Relaxed point defects in CrMoN2 (P63/mmc)

Each is one defect in a periodic cell, named by the atoms that it adds and removes. Nearby atoms may have rearranged, and its site needn't be the most stable one. Unless it was free, the lattice is the bulk crystal's, which may come from another functional.

One N vacancy (Cr32Mo32N63, net moment 0.4 μB), relaxed in r2SCAN:
127
Lattice="-11.6188 0 0 5.8094 -10.0824 0 -5.8094 0 10.4307" pbc="T T T"
Cr -7.174 -7.576 0.047
Cr -4.327 -7.561 0.032
Cr 1.493 -7.561 -0.001
Cr 2.884 -5.053 0.002
Cr -5.839 -5.041 0
Cr -10.136 -2.51 0
Cr -5.848 -10.056 0.057
N -2.899 -8.419 1.27
N 0.017 -8.423 1.272
N 2.94 -8.424 1.273
N -7.28 -5.918 1.271
N -4.386 -5.916 1.278
N -1.471 -5.905 1.279
N 1.438 -5.909 1.275
N -8.705 -3.386 1.268
N -5.793 -3.387 1.278
N -2.886 -3.384 1.271
N 0.014 -3.381 1.276
N -10.2 -0.856 1.265
N -7.287 -0.863 1.275
N -4.374 -0.861 1.279
N -1.462 -0.851 1.276
Mo -4.354 -9.271 2.544
Mo -7.257 -9.276 2.591
Mo -1.448 -9.268 2.602
Mo 1.461 -9.268 2.606
Mo -8.715 -6.754 2.609
Mo -2.925 -6.752 2.61
Mo -5.829 -6.743 2.583
Mo -0.012 -6.749 2.605
Mo -10.158 -4.23 2.6
Mo -7.256 -4.229 2.601
Mo -4.347 -4.231 2.604
Mo -1.443 -4.227 2.604
Mo -11.636 -1.698 2.609
Mo -8.732 -1.707 2.601
Mo -5.824 -1.707 2.604
Mo -2.917 -1.709 2.604
N -8.726 -8.412 3.948
N -5.792 -8.43 3.862
N -2.871 -8.413 3.945
N 0.013 -8.424 3.93
N -10.186 -5.905 3.932
N -7.298 -5.89 3.949
N -4.35 -5.889 3.947
N -1.469 -5.904 3.933
N -11.601 -3.388 3.931
N -8.699 -3.384 3.928
N -5.795 -3.383 3.93
N -2.89 -3.384 3.93
N -13.101 -0.881 3.948
N -10.192 -0.881 3.941
N -7.282 -0.862 3.928
N -4.379 -0.864 3.93
Cr -5.841 -10.072 5.196
Cr -2.95 -10.075 5.201
Cr -0.037 -10.079 5.215
Cr -10.128 -7.563 5.215
Cr -7.221 -7.563 5.202
Cr -4.33 -7.568 5.2
Cr -1.423 -7.56 5.208
Cr -8.753 -5.044 5.204
Cr -5.839 -5.046 5.2
Cr -2.936 -5.045 5.212
Cr -0.035 -5.039 5.211
Cr -13.032 -2.517 5.212
Cr -10.138 -2.516 5.208
Cr -7.233 -2.519 5.21
Cr -4.322 -2.518 5.213
Cr -2.938 0 5.211
N -7.277 -9.212 6.489
N -4.375 -9.214 6.491
N -1.469 -9.216 6.497
N 1.435 -9.215 6.498
N -8.699 -6.697 6.491
N -5.789 -6.701 6.486
N -2.884 -6.699 6.488
N 0.018 -6.699 6.5
N -10.184 -4.177 6.496
N -7.281 -4.176 6.487
N -4.372 -4.178 6.488
N -1.471 -4.18 6.495
N -5.793 -1.651 6.492
N -2.89 -1.653 6.496
N -11.601 -1.65 6.489
N -8.694 -1.649 6.492
Mo -8.727 -8.369 7.826
Mo -5.819 -8.371 7.819
Mo -2.909 -8.37 7.826
Mo -0.009 -8.373 7.831
Mo -10.156 -5.854 7.828
Mo -7.25 -5.852 7.814
Mo -4.344 -5.854 7.817
Mo -1.44 -5.857 7.828
Mo -11.63 -3.333 7.82
Mo -8.725 -3.329 7.82
Mo -5.819 -3.332 7.814
Mo -2.915 -3.331 7.821
Mo -13.06 -0.807 7.819
Mo -10.153 -0.808 7.818
Mo -7.247 -0.807 7.83
Mo -4.35 -0.809 7.83
N -7.28 -9.216 9.148
N -8.69 -6.689 9.143
N -5.79 -6.697 9.15
N -2.894 -6.697 9.139
N -7.278 -4.172 9.146
N -4.372 -4.174 9.146
N -11.6 -1.654 9.147
N -5.796 -1.664 9.14
N -10.189 -9.212 9.161
N -4.369 -9.216 9.15
N -1.455 -9.212 9.166
N -11.6 -6.709 9.166
N -13.09 -4.18 9.15
N -10.184 -4.176 9.151
N -14.509 -1.654 9.15
N -8.694 -1.653 9.151
Cr -8.741 -10.079 10.424
Cr -5.842 -10.079 10.429
Cr -2.934 -10.074 10.429
Cr -7.227 -7.557 10.424
Cr -8.752 -5.043 10.429
Cr -5.843 -5.039 10.426
Cr -13.037 -2.521 10.426
Cr -10.134 -2.516 10.427
Cr -7.227 -2.518 10.426
